Relaxed surfaces of LuGaN2 (Pna21)

Miller indices refer to the conventional cell with roughly a = 6.0 Å, b = 7.0 Å, c = 5.3 Å. A slab's termination, or an adsorbate's site, needn't be the most stable one. Unless it was free, the lattice is the bulk crystal's, which may come from another functional.

A (100) slab (8 Ga, 8 Lu and 16 N atoms), relaxed in r2SCAN:
32
Lattice="5.2672 0 0 0 6.994 0 0 0 25.3727" pbc="T T F"
Lu 2.666 0.937 7.513
N 4.747 1.005 7.674
N 4.647 4.28 8.052
Ga 2.836 4.394 8.227
N 2.009 2.717 8.531
Ga 0.034 2.587 8.617
N 2.255 6.141 8.773
Lu 0 6.199 8.766
Lu 2.668 2.53 10.64
N 4.894 2.459 10.635
Ga 2.744 6.116 10.797
N 4.668 6.249 10.879
N 2.03 0.706 11.6
Ga 0.088 0.864 11.685
Lu 0.027 4.338 11.704
N 2.267 4.432 11.718
Lu 2.66 0.841 13.669
N 4.901 0.935 13.655
Ga 2.721 4.361 13.688
N 4.663 4.203 13.772
N 2.034 2.752 14.493
Ga 0.111 2.619 14.576
Lu 0.035 6.027 14.733
N 2.26 5.956 14.737
N 4.889 2.644 16.6
Lu 2.633 2.702 16.607
Ga 2.668 6.084 16.756
N 4.643 6.214 16.842
Ga 0.202 0.897 17.146
N 2.013 0.783 17.321
N 2.114 4.502 17.698
Lu 0.032 4.434 17.86

A (010) slab (8 Ga, 8 Lu and 16 N atoms), relaxed in r2SCAN:
32
Lattice="5.2672 0 0 0 5.9604 0 0 0 27.6915" pbc="T T F"
Lu 0.019 3.504 7.607
N 2.161 3.567 7.657
N 4.667 5.494 7.938
Ga 2.832 5.241 8.092
N 2.02 0.35 9.403
Lu 2.648 2.412 9.44
Ga 0.079 0.452 9.47
N 4.909 2.432 9.5
Ga 0.081 3.473 11.162
N 4.879 5.422 11.152
N 2.022 3.331 11.322
Lu 2.643 5.405 11.295
N 4.655 2.72 12.818
Lu 0.009 0.65 12.985
Ga 2.715 2.583 12.965
N 2.238 0.653 13.11
N 2.238 3.633 14.581
Lu 0.009 3.63 14.706
Ga 2.715 5.563 14.727
N 4.655 5.7 14.873
N 2.022 0.351 16.37
Lu 2.643 2.424 16.397
Ga 0.081 0.493 16.529
N 4.879 2.442 16.539
Ga 0.079 3.433 18.221
N 4.909 5.413 18.191
N 2.02 3.33 18.289
Lu 2.648 5.392 18.251
Ga 2.832 2.26 19.599
N 4.667 2.514 19.753
N 2.161 0.587 20.035
Lu 0.019 0.523 20.084

A (110) slab (12 Ga, 12 Lu and 24 N atoms), relaxed in r2SCAN with the first 19 atoms held:
48
Lattice="5.2672 0 0 0 9.1892 0 0 0 28.3813" pbc="T T F"
N 4.662 5.447 11.688
N 2.029 1.251 12.156
Ga 0.086 1.442 12.173
Ga 2.72 8.699 12.652
N 4.662 8.89 12.669
N 2.029 4.695 13.137
Ga 0.086 4.681 13.329
N 4.88 2.769 13.592
Lu 2.649 2.678 13.669
N 2.247 8.136 14.499
Lu 0.015 8.045 14.576
Lu 2.649 5.962 14.786
N 4.88 5.871 14.863
Lu 0.015 2.14 15.693
N 2.247 2.049 15.77
Ga 2.72 0.137 16.033
N 4.662 0.123 16.225
N 2.029 5.117 16.693
Ga 0.086 5.308 16.71
N 1.986 6.633 7.637
Ga 0.191 6.651 7.941
N 4.597 5.062 8.214
Ga 2.774 5.149 8.369
N 2.009 0.924 8.65
Lu 2.666 8.132 9.01
N 4.87 8.147 9.035
Ga 0.249 0.742 9.063
Lu 0.009 4.162 10.016
N 2.217 4.293 9.997
Lu 2.651 2.13 10.244
N 4.855 2.005 10.335
N 2.255 7.402 11.189
Lu 0.013 7.456 11.154
Ga 2.718 5.501 11.516
Ga 2.731 3.367 17.16
N 4.667 3.558 17.203
N 2.032 8.726 17.75
Ga 0.059 8.636 17.91
Lu 2.641 6.651 18.117
N 4.9 6.674 18.113
N 2.276 2.774 19.071
Lu 5.264 2.727 19.164
N 4.793 0.534 19.436
Lu 2.641 0.642 19.467
Ga 2.859 4.308 20.133
N 2.147 6.042 20.116
Lu 0.001 6.203 20.233
N 4.657 4.224 20.56

A (320) slab (24 Ga, 24 Lu and 48 N atoms), relaxed in r2SCAN with the first 32 atoms held:
96
Lattice="5.2672 0 0 0 24.1318 0 0 0 24.3229" pbc="T T F"
N 2.029 14.505 11.075
Lu 2.649 6.414 11.205
Lu 2.649 12.424 11.218
N 4.88 12.528 11.159
N 2.029 20.332 11.192
Ga 0.086 20.517 11.244
Ga 2.72 0.459 11.335
N 4.88 6.31 11.264
N 2.247 8.604 11.332
Ga 0.086 14.455 11.26
N 2.247 2.386 11.436
Lu 0.015 2.49 11.378
Lu 0.015 8.5 11.391
Ga 2.72 18.529 11.351
N 4.662 18.714 11.404
N 4.662 0.409 11.52
N 2.029 23.53 12.802
N 2.029 5.226 12.919
Lu 2.649 15.439 12.932
Lu 2.649 21.449 12.945
N 4.88 21.553 12.887
Ga 0.086 5.41 12.972
N 4.88 15.336 12.991
Ga 0.086 23.481 12.988
Ga 2.72 3.423 13.079
N 4.662 3.607 13.131
Ga 2.72 9.484 13.063
Lu 0.015 11.516 13.105
Lu 0.015 17.525 13.118
N 2.247 17.629 13.059
N 4.662 9.435 13.248
N 2.247 11.412 13.164
Lu 2.607 12.457 7.701
Lu 2.628 18.238 7.683
N 2.013 20.231 7.728
N 1.994 2.307 7.842
Lu 5.227 8.751 7.828
N 4.794 12.479 7.84
Lu 5.226 14.561 7.825
N 4.777 18.36 7.817
N 2.184 14.573 7.878
N 2.12 8.654 7.984
N 4.62 0.665 8.061
Ga 0.182 2.299 8.14
Ga 0.212 20.076 8.12
Ga 2.792 0.702 8.238
N 4.634 6.775 8.18
Ga 2.789 6.919 8.214
N 2.006 5.598 9.294
Lu 2.658 3.529 9.449
N 4.879 3.61 9.437
Ga 0.073 5.546 9.447
N 2.01 11.382 9.44
Lu 2.652 21.399 9.386
Ga 0.051 11.565 9.496
N 4.884 21.332 9.474
Ga 2.7 9.579 9.619
Ga 2.696 15.469 9.557
Lu 0.006 23.524 9.644
N 2.236 23.62 9.616
N 4.659 9.731 9.657
N 4.661 15.38 9.706
N 2.263 17.432 9.698
Lu 0.003 17.469 9.712
Lu 2.637 6.47 14.611
N 4.897 6.507 14.625
N 2.027 8.56 14.617
N 4.87 0.32 14.707
Lu 2.64 0.416 14.679
N 2.025 14.209 14.665
Ga 0.066 14.361 14.704
N 2.25 2.607 14.848
Ga 0.062 8.47 14.766
Ga 2.685 12.374 14.827
Lu 0.018 2.541 14.937
N 4.644 12.558 14.883
Ga 2.706 18.393 14.876
N 2.245 20.33 14.886
Lu 0.024 20.41 14.874
N 4.639 18.341 15.029
Ga 0.156 17.021 16.109
N 2 17.164 16.143
Ga 0.158 23.237 16.085
Ga 2.846 3.863 16.203
Ga 2.816 21.64 16.183
N 4.753 15.286 16.339
N 1.986 23.275 16.262
N 4.818 9.366 16.445
N 2.144 5.579 16.506
Lu 2.592 9.379 16.498
N 2.16 11.46 16.482
Lu 2.593 15.189 16.495
N 4.627 21.632 16.481
N 4.647 3.709 16.595
Lu 5.261 5.701 16.64
Lu 5.24 11.482 16.622

A (120) slab (16 Ga, 16 Lu and 32 N atoms), relaxed in r2SCAN:
64
Lattice="5.2672 0 0 0 13.821 0 0 0 25.6891" pbc="T T F"
N 2.008 11.972 7.666
Lu 0.028 1.711 7.803
N 2.134 1.828 7.849
Lu 0.029 5.2 7.81
N 2.001 8.338 7.911
N 2.111 5.128 8.112
Ga 0.222 8.528 8.202
Ga 0.26 11.976 8.153
Lu 2.665 10.21 8.685
N 4.866 10.265 8.721
Lu 2.638 13.714 8.716
Ga 2.666 3.417 8.826
N 4.622 6.975 8.813
N 4.887 13.653 8.843
N 4.685 3.45 8.938
Ga 2.655 6.814 8.857
N 2.046 3.235 10.682
Ga 0.112 3.289 10.79
N 2.245 6.929 10.842
N 2.025 13.506 10.826
Ga 0.102 13.707 10.823
Lu 0.017 6.832 10.926
Lu 0.03 10.333 10.931
N 2.258 10.294 10.947
N 4.882 1.587 11.68
Lu 2.661 1.506 11.806
Lu 2.652 4.967 11.792
Ga 2.718 8.572 11.835
Ga 2.716 12.02 11.845
N 4.661 12.204 11.807
N 4.885 4.894 11.89
N 4.666 8.585 12.035
N 2.033 8.439 13.654
Ga 0.083 5.005 13.844
N 2.251 12.13 13.799
Lu 0.027 1.698 13.883
N 2.027 4.821 13.883
Ga 0.084 8.453 13.855
Lu 0.018 12.058 13.897
N 2.249 1.616 14.01
N 4.892 6.731 14.743
Lu 2.663 6.691 14.758
N 4.878 10.095 14.847
Lu 2.65 10.192 14.763
Ga 2.736 3.318 14.867
N 4.659 3.518 14.863
Ga 2.745 13.735 14.9
N 4.68 13.789 15.007
N 2.253 3.371 16.846
Ga 0.022 10.211 16.832
N 2.051 13.575 16.751
N 1.988 10.049 16.876
Ga 0.033 13.607 16.863
Lu 0.005 3.31 16.973
Lu 0.031 6.814 17.004
N 2.232 6.759 16.968
Ga 2.894 5.049 17.536
Ga 2.855 8.496 17.487
N 4.744 11.896 17.577
N 4.767 1.376 17.84
N 4.635 8.687 17.778
Lu 2.662 1.493 17.886
Lu 2.663 11.824 17.879
N 4.642 5.052 18.023

A (210) slab (16 Ga, 16 Lu and 32 N atoms), relaxed in r2SCAN with the first 24 atoms held:
64
Lattice="5.2672 0 0 0 15.2049 0 0 0 25.6536" pbc="T T F"
Ga 2.72 14.969 11.034
N 4.662 14.899 11.213
Lu 0.015 1.778 11.307
N 2.247 1.668 11.354
N 4.88 5.586 11.628
Lu 2.649 5.696 11.581
Lu 0.015 7.747 12.003
N 2.247 7.857 11.956
N 4.88 11.775 12.231
Lu 2.649 11.665 12.277
N 2.029 13.749 12.372
Ga 0.086 13.679 12.55
Ga 2.72 2.511 13.103
N 2.029 4.321 13.15
N 4.662 2.689 13.177
Ga 0.086 4.498 13.223
Ga 2.72 8.535 13.776
N 4.662 8.465 13.955
Lu 0.015 10.549 14.049
N 2.247 10.439 14.096
Lu 2.649 14.467 14.323
N 4.88 14.357 14.37
Lu 0.015 1.313 14.745
N 2.247 1.423 14.698
N 4.608 0.257 7.799
N 1.974 1.902 7.81
Ga 2.784 0.271 8.009
Ga 0.159 1.878 8.089
Lu 5.218 8.406 8.49
N 4.628 6.392 8.608
N 2.117 8.286 8.636
Ga 2.783 6.529 8.66
Lu 2.629 11.925 8.733
N 4.758 11.898 8.879
N 2.246 14.067 9.218
Lu 5.237 14.009 9.254
Lu 2.646 3.006 9.5
N 4.869 3.085 9.494
N 2.001 5.09 9.586
Ga 0.067 5.024 9.724
Ga 2.699 8.99 10.379
N 4.655 9.124 10.435
N 2.011 10.8 10.412
Ga 0.047 10.949 10.478
Lu 2.631 5.232 15.03
N 4.907 5.318 15.034
N 2.038 7.36 15.185
Ga 0.068 7.288 15.338
Ga 2.688 11.236 15.864
N 4.65 11.413 15.939
N 2.027 13.08 15.939
Ga 0.066 13.234 15.968
Ga 2.677 2.152 16.564
N 4.651 2.108 16.723
N 2.14 4.02 16.752
Lu 0.02 4.176 16.875
Lu 2.604 8.028 17.133
N 4.827 8.029 17.092
N 2.163 10.092 17.365
Lu 5.251 10.1 17.516
Ga 0.162 0.627 17.628
N 2.008 0.753 17.699
N 4.749 14.082 17.652
Lu 2.6 13.952 17.824

A (110) slab (24 Ga, 24 Lu and 48 N atoms), relaxed in r2SCAN:
96
Lattice="5.2672 0 0 0 18.3784 0 0 0 29.3622" pbc="T T F"
N 2.005 15.769 7.716
Ga 0.206 15.813 8.01
N 4.606 14.244 8.371
Ga 2.766 14.285 8.497
N 2.025 1.01 8.647
N 1.991 9.309 8.92
Lu 2.674 17.375 8.988
N 4.885 17.397 9.007
Ga 0.256 0.826 9.066
Ga 0.193 9.269 9.326
Lu 2.604 7.319 9.374
N 4.793 7.482 9.488
Lu 5.243 4.425 9.759
N 2.158 4.612 9.799
N 2.22 13.24 10.023
Lu 5.24 13.123 10.071
N 4.886 2.228 10.234
Lu 2.604 2.348 10.166
Lu 2.618 10.935 10.159
N 4.865 10.877 10.294
Lu 0.011 16.547 11.067
N 2.26 16.507 11.1
Ga 2.708 5.265 11.544
Ga 2.717 14.601 11.506
N 4.659 5.111 11.65
Lu 0.007 7.205 11.56
N 2.27 7.205 11.572
N 4.662 14.543 11.667
N 2.03 1.235 12.022
Ga 0.096 1.431 12.107
N 2.034 10.377 12.196
Ga 0.093 10.534 12.234
Ga 2.709 17.853 12.51
N 4.664 18.034 12.517
Ga 2.728 8.682 12.805
N 4.665 8.859 12.874
N 2.024 4.453 13.126
N 2.029 13.954 13.187
Ga 0.091 4.468 13.314
Ga 0.086 13.892 13.339
N 4.888 11.975 13.532
N 4.895 2.595 13.639
Lu 2.665 11.91 13.597
Lu 2.662 2.495 13.684
N 2.249 17.333 14.431
Lu 0 17.224 14.486
Lu 2.641 5.939 14.582
N 4.878 5.842 14.679
N 2.244 8.165 14.683
Lu 0.008 8.068 14.78
N 4.883 15.053 14.932
Lu 2.633 15.162 14.876
N 2.261 11.413 15.724
Lu 0.029 11.512 15.678
N 2.254 2.032 15.83
Lu 0.031 2.097 15.765
Ga 2.72 0.115 16.023
Ga 2.725 9.539 16.048
N 4.663 0.053 16.175
N 4.658 9.555 16.236
N 2.032 5.148 16.488
Ga 0.094 5.326 16.557
N 2.031 14.352 16.845
Ga 0.076 14.532 16.853
Ga 2.726 3.473 17.128
N 4.668 3.63 17.166
Ga 2.729 12.576 17.255
N 4.664 12.772 17.34
N 2.025 8.896 17.712
N 2.029 17.843 17.695
Lu 2.641 6.802 17.802
N 4.904 6.802 17.79
Ga 0.075 8.742 17.818
Ga 0.084 17.784 17.856
Lu 2.644 15.839 18.296
N 4.893 15.879 18.262
N 2.231 3.13 19.068
N 2.253 11.779 19.128
Lu 5.251 3.073 19.203
Lu 5.238 11.659 19.196
N 4.854 0.767 19.339
Lu 2.607 0.884 19.292
N 4.792 9.395 19.563
Lu 2.609 9.583 19.604
N 2.159 6.525 19.874
Ga 2.827 4.738 20.036
Lu 5.237 6.688 19.988
Ga 2.889 13.181 20.296
N 4.625 4.699 20.442
Lu 0.041 15.011 20.375
N 2.252 14.989 20.355
N 4.659 12.998 20.715
Ga 0.132 18.101 20.865
N 1.972 18.141 20.991
Ga 2.839 16.573 21.352
N 4.639 16.617 21.647

A (210) slab (32 Ga, 32 Lu and 64 N atoms), relaxed in r2SCAN with the first 48 atoms held:
128
Lattice="5.2672 0 0 0 30.4098 0 0 0 26.6285" pbc="T T F"
N 2.029 13.749 11.152
N 2.029 28.954 11.152
Ga 0.086 13.679 11.331
Ga 0.086 28.884 11.331
Ga 2.72 2.511 11.884
N 2.029 4.321 11.93
Ga 2.72 17.716 11.884
N 2.029 19.526 11.93
N 4.662 2.689 11.957
Ga 0.086 4.498 12.003
N 4.662 17.893 11.957
Ga 0.086 19.703 12.003
Ga 2.72 8.535 12.556
Ga 2.72 23.74 12.556
N 4.662 8.465 12.735
N 4.662 23.67 12.735
Lu 0.015 10.549 12.829
Lu 0.015 25.754 12.829
N 2.247 10.439 12.876
N 2.247 25.644 12.876
Lu 2.649 14.467 13.103
Lu 2.649 29.672 13.103
N 4.88 14.357 13.15
N 4.88 29.562 13.15
Lu 0.015 1.313 13.525
N 2.247 1.423 13.478
Lu 0.015 16.518 13.525
N 2.247 16.628 13.478
Lu 2.649 5.231 13.799
N 4.88 5.341 13.753
Lu 2.649 20.436 13.799
N 4.88 20.546 13.753
N 2.029 7.315 13.894
N 2.029 22.52 13.894
Ga 0.086 7.245 14.072
Ga 0.086 22.45 14.072
Ga 2.72 11.282 14.625
Ga 2.72 26.487 14.625
N 4.662 11.459 14.699
N 2.029 13.092 14.672
Ga 0.086 13.269 14.745
N 4.662 26.664 14.699
N 2.029 28.297 14.672
Ga 0.086 28.474 14.745
Ga 2.72 2.101 15.298
Ga 2.72 17.306 15.298
N 4.662 2.031 15.477
N 4.662 17.236 15.477
Lu 2.63 27.435 7.592
N 4.778 27.47 7.792
Lu 5.226 29.511 7.95
N 2.195 29.516 7.987
Lu 2.628 2.61 8.196
Lu 2.648 18.078 8.178
N 4.777 2.726 8.335
N 4.758 18.179 8.336
N 2.013 4.591 8.463
N 2.017 20.021 8.511
Ga 0.212 4.403 8.827
Ga 0.211 19.8 8.882
N 1.996 26.074 9.146
Ga 0.031 26.24 9.211
N 4.623 9.052 9.296
N 2 10.712 9.254
N 4.641 24.451 9.282
Ga 2.795 9.072 9.474
Ga 2.825 24.404 9.458
Ga 0.194 10.661 9.565
Ga 2.704 30.125 9.782
N 4.665 30.024 9.937
Lu 0.001 16.929 10.046
N 2.266 1.63 10.135
Lu 0.016 1.676 10.145
N 4.654 14.897 10.051
Ga 2.846 15.094 10.144
N 2.249 16.908 10.053
Lu 2.651 5.566 10.246
N 4.883 5.489 10.327
Lu 2.656 20.893 10.328
N 4.887 20.824 10.402
N 2.237 7.742 10.741
Lu 0.012 23.001 10.712
N 2.231 23.092 10.71
Lu 0.006 7.643 10.76
Lu 2.679 11.709 11.012
N 4.89 11.785 11.028
Lu 2.657 26.92 11.076
N 4.882 27.008 11.056
N 2.257 3.995 15.601
Lu 0.045 4.071 15.616
N 2.249 19.182 15.572
Lu 0.023 19.27 15.553
N 4.871 8.038 15.888
Lu 2.64 8.137 15.868
N 4.865 23.098 15.918
Lu 2.645 23.189 15.916
N 2.254 25.366 16.226
N 2.25 10.291 16.302
Lu 0.023 25.297 16.3
Lu 0.017 10.215 16.383
Ga 0.212 0.686 16.484
Lu 2.65 14.104 16.483
N 4.899 14.151 16.494
N 2.02 0.883 16.578
Lu 2.635 29.261 16.583
N 4.883 29.282 16.576
N 2.031 16.166 16.691
Ga 0.071 16.065 16.846
Ga 2.827 5.119 17.063
Ga 0.162 6.708 17.155
Ga 0.191 21.786 17.17
N 1.99 6.729 17.332
N 2.007 21.739 17.346
N 4.633 5.068 17.375
Ga 2.664 19.95 17.417
N 4.63 20.116 17.482
Ga 2.845 26.39 17.747
Ga 2.846 11.377 17.802
N 4.651 26.169 18.117
N 4.647 11.189 18.166
N 2.144 13.054 18.294
N 2.124 28.011 18.292
Lu 5.261 13.17 18.432
Lu 0.014 28.112 18.45
N 4.829 16.674 18.641
Lu 2.592 16.679 18.679
N 2.144 18.72 18.837
Lu 5.264 18.755 19.037
